Relaxed structures from a DFT study of (1,3-cyclohexadiene)(methylcyclopentadienyl)iridium adsorbed on α-cristobalite SiO2(101) with 4.9 single silanols per nm²

They can include metastable forms and reference structures, such as a clean host or a free molecule. Learned potentials proposed many of the starting structures, and made any amorphous part.

A slab (C12H31IrO64Si32), relaxed in r2SCAN+rVV10 with the first 40 atoms held:
140
Lattice="12.8567 0 0 -2.0524 12.6918 0 0 0 32" pbc="T T F"
H 7.08 2.814 5
H 3.353 5.987 5
H -0.375 9.16 5
H 8.755 12.333 5
H 1.73 0.184 5.474
H 10.859 3.357 5.474
H 7.132 6.53 5.474
H 3.405 9.703 5.474
O 5.86 1.102 6.332
O 2.133 4.275 6.332
O 11.262 7.448 6.332
O 7.535 10.621 6.332
Si 6.589 2.542 6.355
Si 2.862 5.715 6.355
Si -0.866 8.888 6.355
Si 8.264 12.061 6.355
Si 2.254 0.294 6.843
O 9.267 0.518 6.773
Si 11.383 3.467 6.843
O 5.539 3.691 6.773
Si 7.656 6.64 6.843
O 1.812 6.864 6.773
Si 3.929 9.813 6.843
O 10.941 10.037 6.773
O 0 2.816 6.898
O 9.129 5.989 6.898
O 5.402 9.162 6.898
O 1.675 12.335 6.898
Si 5.232 0.017 7.345
O 2.383 1.84 7.29
Si 1.505 3.19 7.345
O 11.512 5.013 7.29
Si 10.634 6.363 7.345
O 7.785 8.186 7.29
Si 6.907 9.536 7.345
O 4.058 11.358 7.29
O 7.806 2.577 7.414
O 4.078 5.75 7.414
O 0.351 8.923 7.414
O 9.48 12.096 7.414
Si 1.648 8.069 7.839
Si 10.781 11.237 7.85
Si 9.104 1.717 7.855
O 10.407 2.672 7.864
Si 5.378 4.893 7.857
O 6.681 5.847 7.864
O 2.955 9.017 7.865
O -0.776 12.196 7.862
O 5.283 0.665 8.818
O 1.508 3.815 8.837
O 10.649 6.989 8.833
O 6.944 10.152 8.835
O 1.407 7.499 9.325
O 10.61 10.641 9.338
O 8.902 1.138 9.351
O 5.186 4.346 9.369
Si 4.605 0.403 10.249
O 9.186 5.324 10.245
O 1.763 11.682 10.199
O 0.042 2.19 10.29
Si 0.854 3.588 10.296
Si 9.98 6.738 10.277
O 5.501 8.502 10.284
Si 6.3 9.911 10.291
O 3.582 1.609 10.57
O 8.973 7.948 10.63
O 5.275 11.122 10.601
O -0.121 4.821 10.659
Si 1.936 7.716 10.831
Si 9.384 1.33 10.887
Si 5.646 4.533 10.912
Si 11.092 10.87 10.868
O 3.387 7.033 10.989
O 10.852 0.708 11.112
O -0.288 10.264 11.12
O 7.119 3.926 11.156
O 2.109 9.275 11.219
O -1.649 12.442 11.209
O 9.494 2.897 11.266
Si 1.259 10.644 11.343
O 5.751 0.405 11.39
Si 12.391 1.101 11.387
O 2.03 3.571 11.413
Si 8.675 4.279 11.379
O 5.736 6.086 11.354
O 11.127 6.729 11.416
Si 4.898 7.47 11.376
O 7.456 9.933 11.418
Si 3.349 2.699 11.743
Si 5.022 12.234 11.749
O 8.332 0.554 11.845
O 4.605 3.715 11.849
Si -0.359 5.963 11.786
O 0.883 6.995 11.817
Si 8.788 9.08 11.784
O 10.045 10.1 11.819
O 8.894 4.956 12.848
O 4.99 8.24 12.801
O 1.501 11.336 12.803
O 12.555 1.693 12.886
O 3.056 1.926 13.147
H 2.873 5.66 13.067
H 2.415 11.312 13.122
H 3.305 0.995 13.197
H 0.596 1.79 13.223
H 9.772 4.871 13.238
O 8.596 8.399 13.238
O 4.669 11.488 13.155
O -0.615 5.337 13.26
H 8.729 7.45 13.315
H 5.006 10.588 13.258
H 4.807 7.717 13.61
H 0.153 5.099 13.788
H 6.714 5.97 13.783
C 2.676 5.808 14.121
H 2.561 8.017 14.101
H 5.942 3.353 14.173
C 2.518 7.112 14.697
H 3.031 3.783 14.751
C 6.398 6.034 14.812
C 2.695 4.753 15.106
C 6.145 3.48 15.238
H 6.461 8.229 15.234
H 7.148 3.091 15.437
Ir 4.236 6.162 15.506
C 6.056 4.915 15.633
C 6.252 7.228 15.578
H 5.431 2.873 15.796
H 0.708 4.287 15.826
C 2.408 7.082 16.133
C 1.651 4.707 16.205
H 0.415 6.456 16.637
H 2.494 8.045 16.629
C 1.445 6.11 16.788
C 5.713 5.427 16.936
C 5.811 6.854 16.883
H 1.991 4.012 16.977
H 5.606 7.531 17.698
H 5.448 4.835 17.797
H 1.615 6.108 17.867

A slab (C12H31IrO64Si32), relaxed in r2SCAN+rVV10 with the first 40 atoms held:
140
Lattice="12.8567 0 0 -2.0524 12.6918 0 0 0 32" pbc="T T F"
H 7.08 2.814 5
H 3.353 5.987 5
H -0.375 9.16 5
H 8.755 12.333 5
H 1.73 0.184 5.474
H 10.859 3.357 5.474
H 7.132 6.53 5.474
H 3.405 9.703 5.474
O 5.86 1.102 6.332
O 2.133 4.275 6.332
O 11.262 7.448 6.332
O 7.535 10.621 6.332
Si 6.589 2.542 6.355
Si 2.862 5.715 6.355
Si -0.866 8.888 6.355
Si 8.264 12.061 6.355
Si 2.254 0.294 6.843
O 9.267 0.518 6.773
Si 11.383 3.467 6.843
O 5.539 3.691 6.773
Si 7.656 6.64 6.843
O 1.812 6.864 6.773
Si 3.929 9.813 6.843
O 10.941 10.037 6.773
O 0 2.816 6.898
O 9.129 5.989 6.898
O 5.402 9.162 6.898
O 1.675 12.335 6.898
Si 5.232 0.017 7.345
O 2.383 1.84 7.29
Si 1.505 3.19 7.345
O 11.512 5.013 7.29
Si 10.634 6.363 7.345
O 7.785 8.186 7.29
Si 6.907 9.536 7.345
O 4.058 11.358 7.29
O 7.806 2.577 7.414
O 4.078 5.75 7.414
O 0.351 8.923 7.414
O 9.48 12.096 7.414
Si 9.107 1.72 7.85
Si 5.376 4.89 7.848
O 10.407 2.676 7.863
O 6.678 5.848 7.866
Si 1.648 8.065 7.854
O 2.955 9.014 7.866
Si 10.782 11.239 7.852
O -0.773 12.194 7.863
O 5.263 0.665 8.818
O 1.554 3.843 8.816
O 10.636 7.006 8.826
O 6.902 10.141 8.845
O 8.931 1.136 9.345
O 5.175 4.287 9.331
O 1.424 7.507 9.355
O 10.601 10.682 9.358
O 0.107 2.155 10.198
O 1.859 11.613 10.232
Si 4.617 0.379 10.262
Si 0.885 3.574 10.251
O 9.195 5.375 10.287
Si 9.995 6.783 10.289
Si 6.296 9.926 10.325
O 5.518 8.506 10.382
O 3.536 1.529 10.606
O -0.145 4.767 10.585
O 9.005 8.003 10.653
O 5.286 11.141 10.672
Si 9.434 1.37 10.867
Si 5.671 4.458 10.86
Si 1.938 7.658 10.884
Si -1.738 10.894 10.88
O 3.407 7.01 11.034
O 10.903 0.748 11.108
O 7.15 3.856 11.069
O -0.265 10.273 11.083
O 9.562 2.94 11.215
O 5.761 6.016 11.27
O 2.077 9.207 11.328
O -1.613 12.459 11.267
O 5.785 0.459 11.376
Si 12.446 1.135 11.352
O 2.045 3.576 11.38
Si 8.676 4.283 11.371
O 11.189 6.775 11.38
Si 4.934 7.399 11.407
O 7.484 9.976 11.417
Si 1.28 10.611 11.374
Si 3.341 2.674 11.739
Si -0.375 5.88 11.74
O 8.388 0.609 11.835
O 4.642 3.632 11.799
Si 8.817 9.137 11.805
Si 5.059 12.313 11.77
O 0.915 6.853 11.85
O 10.09 10.128 11.855
O -0.206 1.863 12.8
O 1.464 11.337 12.825
O 8.782 4.887 12.873
O 5.117 8.005 12.897
O -0.711 5.129 13.146
H 3.483 5.628 13.092
H 0.693 1.829 13.159
O 2.993 1.968 13.165
H -0.512 4.184 13.189
H 9.661 5.11 13.201
H 2.336 11.251 13.234
O 4.695 11.707 13.231
H 3.303 1.063 13.287
O 8.672 8.494 13.282
H 7.884 7.968 13.448
H 5.269 11.046 13.63
H 4.663 7.591 13.662
H 6.223 5.506 13.861
H 6.114 3.773 14.143
C 3.415 5.345 14.129
H 3.344 9.551 14.078
H 1.212 5.512 14.523
C 5.927 4.753 14.591
H 5.56 9.492 14.762
C 2.193 5.239 14.877
C 4.49 4.885 14.968
C 3.416 9.648 15.164
H 3.036 10.644 15.428
H 6.574 4.854 15.462
H 1.518 8.573 15.459
C 4.872 9.476 15.613
C 2.554 8.574 15.79
Ir 3.526 6.676 15.861
C 3.913 4.473 16.209
C 2.506 4.688 16.154
C 5.024 8.145 16.334
H 5.177 10.289 16.284
H 6.046 7.792 16.444
H 1.802 4.497 16.948
H 4.466 4.084 17.051
C 2.776 8.17 17.157
C 4.15 7.904 17.456
H 1.984 7.94 17.859
H 4.459 7.476 18.402

A slab (C12H31IrO64Si32), relaxed in r2SCAN+rVV10 with the first 40 atoms held:
140
Lattice="12.8567 0 0 -2.0524 12.6918 0 0 0 32" pbc="T T F"
H 7.08 2.814 5
H 3.353 5.987 5
H -0.375 9.16 5
H 8.755 12.333 5
H 1.73 0.184 5.474
H 10.859 3.357 5.474
H 7.132 6.53 5.474
H 3.405 9.703 5.474
O 5.86 1.102 6.332
O 2.133 4.275 6.332
O 11.262 7.448 6.332
O 7.535 10.621 6.332
Si 6.589 2.542 6.355
Si 2.862 5.715 6.355
Si -0.866 8.888 6.355
Si 8.264 12.061 6.355
Si 2.254 0.294 6.843
O 9.267 0.518 6.773
Si 11.383 3.467 6.843
O 5.539 3.691 6.773
Si 7.656 6.64 6.843
O 1.812 6.864 6.773
Si 3.929 9.813 6.843
O 10.941 10.037 6.773
O 0 2.816 6.898
O 9.129 5.989 6.898
O 5.402 9.162 6.898
O 1.675 12.335 6.898
Si 5.232 0.017 7.345
O 2.383 1.84 7.29
Si 1.505 3.19 7.345
O 11.512 5.013 7.29
Si 10.634 6.363 7.345
O 7.785 8.186 7.29
Si 6.907 9.536 7.345
O 4.058 11.358 7.29
O 7.806 2.577 7.414
O 4.078 5.75 7.414
O 0.351 8.923 7.414
O 9.48 12.096 7.414
Si 10.777 11.242 7.839
Si 9.107 1.718 7.85
O 10.407 2.677 7.862
Si 5.376 4.89 7.855
O 6.68 5.846 7.864
Si 1.651 8.066 7.857
O 2.953 9.02 7.864
O -0.772 12.189 7.865
O 5.268 0.627 8.837
O 1.551 3.838 8.819
O 10.639 6.991 8.836
O 6.925 10.169 8.829
O 8.939 1.121 9.339
O 10.535 10.669 9.324
O 5.177 4.313 9.351
O 1.46 7.513 9.366
O 0.102 2.152 10.204
O 5.476 8.492 10.233
Si 4.63 0.387 10.297
Si 0.882 3.569 10.254
O 9.188 5.357 10.29
Si 9.991 6.76 10.295
Si 6.259 9.911 10.273
O 1.771 11.674 10.298
O 3.609 1.602 10.607
O -0.148 4.766 10.589
O 5.245 11.113 10.631
O 9.01 7.986 10.665
Si 11.07 10.878 10.83
Si 9.424 1.346 10.868
Si 5.665 4.504 10.886
Si 1.931 7.697 10.907
O -0.338 10.191 10.985
O 10.901 0.739 11.121
O 7.134 3.879 11.103
O 3.407 7.096 11.138
O 9.54 2.917 11.212
O -1.613 12.435 11.223
Si 12.449 1.114 11.346
O 5.781 6.069 11.267
O 2.018 9.252 11.344
O 5.788 0.405 11.422
O 2.033 3.578 11.39
Si 8.673 4.269 11.384
O 11.173 6.752 11.405
Si 4.961 7.452 11.372
O 7.411 9.909 11.407
Si 1.171 10.63 11.379
Si -0.369 5.874 11.746
O 8.376 0.576 11.819
Si 3.358 2.717 11.752
O 4.617 3.727 11.846
O 0.895 6.878 11.845
Si 8.771 9.133 11.787
O 10.023 10.155 11.822
Si 5.07 12.245 11.787
O -0.164 1.798 12.81
O 5.175 8.14 12.834
O 1.255 11.38 12.815
O 8.834 4.863 12.883
H -0.928 8.718 13.027
H 0.755 1.788 13.116
O 2.999 1.978 13.16
H -0.407 4.21 13.243
H 9.732 4.958 13.218
O -0.682 5.131 13.163
H 6.051 8.062 13.23
O 4.905 11.567 13.244
H 3.359 1.09 13.283
O 8.502 8.511 13.261
H 4.912 10.606 13.302
H 1.049 10.844 13.611
H 2.935 9.168 13.715
H 9.265 8.271 13.797
C -1.032 8.893 14.086
H -1.302 11.115 14.22
C -1.212 10.16 14.72
C 2.709 9.131 14.772
H -0.851 6.838 14.948
H 2.31 7.029 14.883
C -0.993 7.896 15.11
H 2.668 11.306 15.138
C 2.408 7.924 15.492
Ir 0.717 9.228 15.504
C 2.542 10.316 15.56
C -1.277 9.96 16.134
C -1.169 8.544 16.374
H 4.037 7.428 16.8
H -1.14 11.974 16.845
C 2.978 7.704 16.879
C 2.1 10.039 16.902
C -1.533 11.008 17.163
H 2.471 6.854 17.34
H -1.229 8.062 17.337
H 10.25 11.123 17.335
H 1.756 10.901 17.47
C 2.794 8.97 17.724
H 3.757 9.352 18.084
H -1.067 10.745 18.113
H 2.193 8.76 18.612
